Relaxed structures: P63/mmc InGaO3(11-20) on R-3m CuAlO2(01-12)

1 cell of InGaO3(11-20) on 4 of CuAlO2(01-12), with [1-100] along [2-1-10]; the film is strained by −1.5% and −2.2% in the plane and +2.1% along its normal. The learned potential PET-MAD placed the film on the substrate, for up to three pairs of terminations. DFT then relaxed up to 6 Å on each side of the interface, with the rest of the substrate held and the rest of the film rigid, and the same atoms of each slab alone.

The interface (32 Al, 32 Cu, 22 Ga, 22 In and 130 O atoms), relaxed in r2SCAN+rVV10:
238
Lattice="5.6686 0 0 0 11.7613 0 0 0 50.4" pbc="T T F"
O 1.416 2.818 6.896
O 4.25 2.818 6.896
O 1.416 8.699 6.896
O 4.25 8.699 6.896
Cu 1.417 1.032 7.384
Cu 4.252 1.032 7.384
Cu 1.417 6.912 7.384
Cu 4.252 6.912 7.384
Al 2.834 3.791 7.461
Al 5.668 3.791 7.461
Al 2.834 9.671 7.461
Al 5.668 9.671 7.461
O 1.416 5.087 7.806
O 4.251 5.087 7.806
O 1.416 10.967 7.806
O 4.251 10.967 7.806
O 2.833 3.541 9.294
O 5.668 3.541 9.294
O 2.833 9.421 9.294
O 5.668 9.421 9.294
Al 1.416 4.711 9.736
Al 4.25 4.711 9.736
Al 1.416 10.591 9.736
Al 4.25 10.591 9.736
Cu 0.001 1.752 9.766
Cu 2.835 1.752 9.766
Cu 0.001 7.633 9.766
Cu 2.835 7.633 9.766
O 0 5.853 10.243
O 2.834 5.853 10.243
O 0 11.734 10.243
O 2.834 11.734 10.243
O 1.417 4.255 11.592
O 4.251 4.255 11.592
O 1.417 10.135 11.592
O 4.251 10.135 11.592
Cu 1.417 2.466 12.101
Cu 4.252 2.466 12.101
Al 0 5.406 12.101
Al 2.834 5.406 12.101
Cu 1.417 8.346 12.101
Cu 4.252 8.346 12.101
Al 0 11.286 12.101
Al 2.834 11.286 12.101
O 1.417 0.677 12.619
O 4.252 0.677 12.619
O 1.417 6.558 12.619
O 4.252 6.558 12.619
O 0 4.937 13.941
O 2.834 4.937 13.941
O 0 10.818 13.941
O 2.834 10.818 13.941
Al 1.417 0.208 14.459
Al 4.252 0.208 14.459
Cu 0 3.148 14.459
Cu 2.834 3.148 14.459
Al 1.417 6.089 14.459
Al 4.252 6.089 14.459
Cu 0 9.029 14.459
Cu 2.834 9.029 14.459
O 0 1.36 14.977
O 2.834 1.36 14.977
O 0 7.241 14.977
O 2.834 7.241 14.977
O 1.417 5.62 16.298
O 4.252 5.62 16.298
O 1.417 11.501 16.298
O 4.252 11.501 16.298
Al 0 0.891 16.817
Al 2.834 0.891 16.817
Cu 1.417 3.832 16.817
Cu 4.252 3.832 16.817
Al 0 6.772 16.817
Al 2.834 6.772 16.817
Cu 1.417 9.712 16.817
Cu 4.252 9.712 16.817
O 1.417 2.043 17.335
O 4.252 2.043 17.335
O 1.417 7.924 17.335
O 4.252 7.924 17.335
O 0 0.422 18.656
O 2.834 0.422 18.656
O 0 6.303 18.656
O 2.834 6.303 18.656
Al 1.417 1.574 19.174
Al 4.252 1.574 19.174
Cu 0 4.515 19.174
Cu 2.834 4.515 19.174
Al 1.417 7.455 19.174
Al 4.252 7.455 19.174
Cu 0 10.395 19.174
Cu 2.834 10.395 19.174
O 2.826 2.726 19.682
O 5.667 2.728 19.685
O 0.002 8.608 19.685
O 2.843 8.607 19.682
O 1.405 1.129 21.029
O 4.242 1.12 21.037
O 1.427 7.001 21.037
O 4.263 7.01 21.029
Al 2.803 2.28 21.539
Al 5.668 2.286 21.533
Cu 1.419 5.21 21.536
Cu 4.237 5.228 21.474
Al 0.001 8.166 21.533
Al 2.866 8.16 21.539
Cu 1.432 11.109 21.474
Cu 4.25 11.091 21.536
O 4.22 3.443 21.942
O 1.449 9.323 21.942
O 1.407 3.425 22.047
O 4.261 9.306 22.047
O 5.609 1.869 23.442
O 0.06 7.749 23.441
O 2.833 1.904 23.453
O 2.836 7.785 23.453
Al 4.239 3.167 23.732
Al 1.429 9.047 23.732
Cu 0.004 0.076 23.841
Cu 2.852 0.088 23.846
Cu 2.817 5.969 23.846
Cu 5.665 5.957 23.841
Al 1.339 3.041 24.018
Al 4.33 8.921 24.018
O 5.614 4.195 24.204
O 0.055 10.076 24.204
O 2.833 4.17 24.405
O 2.836 10.05 24.405
O 1.25 2.636 25.907
O 4.418 8.516 25.907
O 3.086 0.603 26.497
In 2.755 4.215 26.536
O 2.583 6.484 26.498
In 2.914 10.096 26.536
Ga 1.231 0.902 26.565
Ga 4.438 6.782 26.566
O 4.746 4.965 26.679
O 0.923 10.846 26.679
Ga 3.894 0.94 28.135
O 0.129 1.287 28.13
O 3.62 2.872 28.081
In 5.591 3.7 28.149
Ga 1.775 6.821 28.135
O 5.539 7.168 28.13
O 2.049 8.753 28.081
In 0.078 9.581 28.149
O 1.673 4.854 28.266
O 3.996 10.735 28.266
O 2.929 0.935 29.824
O 4.724 4.92 29.813
O 2.74 6.816 29.824
O 0.945 10.8 29.813
Ga 1.005 0.952 29.871
O 0.946 2.861 29.936
In 2.812 3.907 29.864
Ga 4.663 6.833 29.871
O 4.723 8.742 29.936
In 2.857 9.788 29.864
O 0.039 0.963 31.547
Ga 3.793 0.963 31.547
O 3.767 2.893 31.547
In 0.001 3.904 31.547
O 1.902 4.912 31.546
Ga 1.876 6.843 31.547
O 5.63 6.844 31.547
O 1.902 8.775 31.548
In 0 9.783 31.548
O 3.767 10.793 31.547
Ga 0.959 0.963 33.243
O 2.873 0.963 33.243
O 0.932 2.893 33.243
In 2.835 3.904 33.243
O 4.737 4.912 33.242
O 2.796 6.844 33.243
Ga 4.71 6.843 33.243
O 4.737 8.775 33.244
In 2.834 9.783 33.244
O 0.933 10.793 33.243
O 0.039 0.963 34.939
Ga 3.793 0.963 34.939
O 3.767 2.893 34.939
In 0.001 3.904 34.939
O 1.902 4.912 34.938
Ga 1.876 6.843 34.939
O 5.63 6.844 34.939
O 1.902 8.775 34.94
In 0 9.783 34.94
O 3.767 10.793 34.939
Ga 0.959 0.963 36.635
O 2.873 0.963 36.635
O 0.932 2.893 36.635
In 2.835 3.904 36.635
O 4.737 4.912 36.634
O 2.796 6.844 36.635
Ga 4.71 6.843 36.635
O 4.737 8.775 36.636
In 2.834 9.783 36.636
O 0.933 10.793 36.635
O 0.039 0.963 38.331
Ga 3.793 0.963 38.331
O 3.767 2.893 38.331
In 0.001 3.904 38.331
O 1.902 4.912 38.33
Ga 1.876 6.843 38.331
O 5.63 6.844 38.331
O 1.902 8.775 38.332
In 0 9.783 38.332
O 3.767 10.793 38.331
O 2.92 0.89 40.041
Ga 1.002 0.976 39.987
In 2.847 3.961 40.008
O 4.756 4.932 39.992
O 2.748 6.769 40.042
Ga 4.667 6.857 39.987
In 2.822 9.842 40.008
O 0.913 10.812 39.993
O 0.974 2.895 40.064
O 4.696 8.775 40.065
O 3.923 2.889 41.541
O 1.749 8.768 41.542
O 0.133 0.828 41.697
Ga 3.909 0.95 41.708
O 5.536 6.707 41.698
Ga 1.76 6.83 41.709
In 0.011 3.999 41.825
O 1.922 4.888 41.815
In 5.659 9.878 41.825
O 3.749 10.77 41.813
Ga 1.285 0.922 43.207
Ga 4.386 6.803 43.209
In 2.879 3.552 43.295
In 2.793 9.433 43.293
O 3.104 1.285 43.371
O 2.567 7.164 43.372
O 0.935 2.771 43.489
O 4.46 4.942 43.479
O 4.739 8.652 43.487
O 1.212 10.822 43.48

The strained slab of P63/mmc InGaO3(11-20) alone (22 Ga, 22 In and 66 O atoms), relaxed in r2SCAN+rVV10:
110
Lattice="5.6686 0 0 0 11.7613 0 0 0 30.24" pbc="T T F"
O 0.931 2.791 6.585
O 4.461 4.963 6.574
O 4.737 8.671 6.585
O 1.208 10.845 6.573
O 3.096 1.3 6.69
O 2.574 7.182 6.69
Ga 1.28 0.943 6.847
In 2.879 3.575 6.774
Ga 4.389 6.823 6.847
In 2.79 9.456 6.774
In 0.011 4.027 8.238
O 1.931 4.91 8.246
In 5.658 9.908 8.238
O 3.738 10.791 8.246
Ga 3.907 0.969 8.348
Ga 1.763 6.85 8.348
O 0.128 0.834 8.356
O 5.542 6.713 8.357
O 3.921 2.905 8.516
O 1.749 8.786 8.516
O 2.92 0.909 10.017
O 0.967 2.907 9.989
O 2.749 6.789 10.018
O 4.702 8.788 9.99
Ga 1 0.993 10.068
In 2.846 3.975 10.053
O 4.756 4.953 10.069
Ga 4.668 6.874 10.068
In 2.823 9.857 10.053
O 0.912 10.833 10.069
O 0.039 0.979 11.728
Ga 3.793 0.979 11.728
O 3.767 2.91 11.728
In 0.001 3.92 11.728
O 1.902 4.929 11.727
Ga 1.875 6.86 11.728
O 5.63 6.86 11.728
O 1.902 8.791 11.729
In 0 9.8 11.728
O 3.767 10.809 11.728
Ga 0.959 0.979 13.424
O 2.873 0.979 13.424
O 0.932 2.91 13.424
In 2.835 3.92 13.424
O 4.736 4.929 13.423
O 2.796 6.86 13.424
Ga 4.71 6.86 13.424
O 4.737 8.791 13.425
In 2.834 9.8 13.424
O 0.933 10.809 13.424
O 0.039 0.979 15.12
Ga 3.793 0.979 15.12
O 3.767 2.91 15.12
In 0.001 3.92 15.12
O 1.902 4.929 15.119
Ga 1.875 6.86 15.12
O 5.63 6.86 15.12
O 1.902 8.791 15.121
In 0 9.8 15.12
O 3.767 10.809 15.12
Ga 0.959 0.979 16.816
O 2.873 0.979 16.816
O 0.932 2.91 16.816
In 2.835 3.92 16.816
O 4.736 4.929 16.815
O 2.796 6.86 16.816
Ga 4.71 6.86 16.816
O 4.737 8.791 16.817
In 2.834 9.8 16.817
O 0.933 10.809 16.816
O 0.039 0.979 18.512
Ga 3.793 0.979 18.512
O 3.767 2.91 18.512
In 0.001 3.92 18.512
O 1.902 4.929 18.511
Ga 1.875 6.86 18.512
O 5.63 6.86 18.512
O 1.902 8.791 18.513
In 0 9.8 18.512
O 3.767 10.809 18.512
O 2.92 0.906 20.222
Ga 1.002 0.993 20.167
O 0.974 2.912 20.244
In 2.847 3.978 20.188
O 4.756 4.949 20.173
O 2.748 6.786 20.222
Ga 4.667 6.873 20.168
O 4.696 8.792 20.246
In 2.822 9.859 20.189
O 0.913 10.829 20.174
O 3.923 2.906 21.721
O 1.749 8.784 21.723
O 0.133 0.845 21.878
Ga 3.909 0.967 21.889
O 5.536 6.724 21.879
Ga 1.76 6.846 21.89
In 0.011 4.016 22.006
O 1.922 4.904 21.996
In 5.659 9.895 22.006
O 3.749 10.787 21.993
Ga 1.285 0.938 23.388
Ga 4.386 6.82 23.39
In 2.879 3.568 23.475
In 2.793 9.45 23.474
O 3.104 1.302 23.552
O 2.567 7.18 23.553
O 0.934 2.788 23.67
O 4.46 4.959 23.66
O 4.739 8.669 23.668
O 1.212 10.838 23.661
